Relaxed surfaces of Y2MgTe4 (Fd-3m)

Miller indices refer to the conventional cell with roughly a = 12.6 Å. A slab's termination, or an adsorbate's site, needn't be the most stable one. Unless it was free, the lattice is the bulk crystal's, which may come from another functional.

A (100) slab (4 Mg, 16 Te and 8 Y atoms), relaxed in r2SCAN:
28
Lattice="8.8696 0 0 0 8.8696 0 0 0 27.9493" pbc="T T F"
Te 4.531 0.04 7.152
Te 8.773 0.04 7.152
Y 2.217 8.716 8.716
Mg 6.652 8.728 8.747
Te 2.217 6.341 10.737
Te 2.217 2.127 10.823
Te 6.652 6.363 10.837
Te 6.652 2.108 10.897
Y 4.484 4.226 11.004
Y 8.82 4.226 11.004
Mg 2.217 8.644 12.413
Y 6.652 2.038 13.999
Te 4.521 4.253 13.981
Te 8.784 4.253 13.981
Y 6.652 6.472 13.951
Te 4.521 8.688 13.968
Te 8.784 8.688 13.968
Mg 2.217 4.209 15.536
Y 4.484 8.661 16.945
Y 8.82 8.661 16.945
Te 6.652 1.928 17.113
Te 6.652 6.543 17.052
Te 2.217 6.562 17.126
Te 2.217 1.906 17.212
Y 2.217 4.281 19.233
Mg 6.652 4.293 19.202
Te 4.531 4.475 20.797
Te 8.773 4.475 20.797

A (100) slab with H added as an adsorbate (1 H, 4 Mg, 16 Te and 8 Y atoms, net moment 0.4 μB), relaxed in r2SCAN with the first 17 atoms held:
29
Lattice="8.8696 0 0 0 8.8696 0 0 0 27.9493" pbc="T T F"
Te 4.531 0.04 5.902
Te 8.773 0.04 5.902
Y 2.217 8.716 7.466
Mg 6.652 8.728 7.497
Te 2.217 6.341 9.487
Te 2.217 2.127 9.573
Te 6.652 2.108 9.647
Te 6.652 6.363 9.587
Y 4.484 4.226 9.754
Y 8.82 4.226 9.754
Mg 2.217 8.644 11.163
Y 6.652 2.038 12.749
Te 4.521 4.253 12.731
Te 8.784 4.253 12.731
Y 6.652 6.472 12.701
Te 4.521 8.688 12.718
Te 8.784 8.688 12.718
Mg 2.221 4.233 14.266
Y 4.495 8.693 15.641
Y 8.794 8.651 15.656
Te 6.663 1.947 15.901
Te 6.618 6.53 15.869
Te 2.184 1.924 16.039
Te 2.231 6.572 15.991
Mg 6.838 4.256 17.639
Y 2.091 4.274 17.929
Te 4.65 3.561 19.352
Te 8.707 4.572 19.562
H 4.729 4.898 20.331

A (100) slab with H added as an adsorbate (1 H, 4 Mg, 16 Te and 8 Y atoms, net moment 1 μB), relaxed in r2SCAN with the first 17 atoms held:
29
Lattice="8.8696 0 0 0 8.8696 0 0 0 27.9493" pbc="T T F"
Te 4.531 0.04 5.902
Te 8.773 0.04 5.902
Y 2.217 8.716 7.466
Mg 6.652 8.728 7.497
Te 2.217 6.341 9.487
Te 2.217 2.127 9.573
Te 6.652 2.108 9.647
Te 6.652 6.363 9.587
Y 4.484 4.226 9.754
Y 8.82 4.226 9.754
Mg 2.217 8.644 11.163
Y 6.652 2.038 12.749
Te 4.521 4.253 12.731
Te 8.784 4.253 12.731
Y 6.652 6.472 12.701
Te 4.521 8.688 12.718
Te 8.784 8.688 12.718
Mg 2.227 4.247 14.274
Y 4.382 8.671 15.683
Te 6.529 1.953 15.84
Te 6.526 6.517 15.802
Te 2.178 1.961 15.904
Te 2.19 6.5 15.952
Y 8.747 8.662 15.996
Mg 6.452 4.258 17.708
H 0.226 8.718 17.935
Y 2.117 4.203 17.96
Te 4.466 4.214 19.543
Te 8.528 4.368 19.509

A (100) slab (4 Mg, 16 Te and 8 Y atoms), relaxed in r2SCAN with the first 17 atoms held:
28
Lattice="8.8696 0 0 0 8.8696 0 0 0 27.9493" pbc="T T F"
Te 4.531 0.04 5.902
Te 8.773 0.04 5.902
Y 2.217 8.716 7.466
Mg 6.652 8.728 7.497
Te 2.217 6.341 9.487
Te 2.217 2.127 9.573
Te 6.652 2.108 9.647
Te 6.652 6.363 9.587
Y 4.484 4.226 9.754
Y 8.82 4.226 9.754
Mg 2.217 8.644 11.163
Y 6.652 2.038 12.749
Te 4.521 4.253 12.731
Te 8.784 4.253 12.731
Y 6.652 6.472 12.701
Te 4.521 8.688 12.718
Te 8.784 8.688 12.718
Mg 2.217 4.245 14.283
Y 8.824 8.588 15.701
Y 4.48 8.755 15.706
Te 6.723 1.923 15.836
Te 6.582 6.55 15.809
Te 2.13 1.923 15.907
Te 2.302 6.555 15.929
Mg 6.648 4.224 17.922
Y 2.218 4.225 17.994
Te 4.552 3.435 19.379
Te 8.749 4.993 19.379

A (100) slab with H added as an adsorbate (1 H, 4 Mg, 16 Te and 8 Y atoms), relaxed in HSE06+D4 with the first 17 atoms held:
29
Lattice="8.8696 0 0 0 8.8696 0 0 0 27.9493" pbc="T T F"
Te 4.531 0.04 5.902
Te 8.773 0.04 5.902
Y 2.217 8.716 7.466
Mg 6.652 8.728 7.497
Te 2.217 6.341 9.487
Te 2.217 2.127 9.573
Te 6.652 2.108 9.647
Te 6.652 6.363 9.587
Y 4.484 4.226 9.754
Y 8.82 4.226 9.754
Mg 2.217 8.644 11.163
Y 6.652 2.038 12.749
Te 4.521 4.253 12.731
Te 8.784 4.253 12.731
Y 6.652 6.472 12.701
Te 4.521 8.688 12.718
Te 8.784 8.688 12.718
Mg 2.221 4.233 14.198
Y 4.513 8.695 15.611
Y 8.766 8.654 15.624
Te 6.612 6.532 15.819
Te 2.179 1.912 15.928
Te 6.66 1.953 15.851
Te 2.226 6.593 15.873
Mg 6.842 4.262 17.541
Y 2.068 4.283 17.785
Te 4.626 3.544 19.172
Te 8.715 4.606 19.435
H 4.691 4.82 20.229
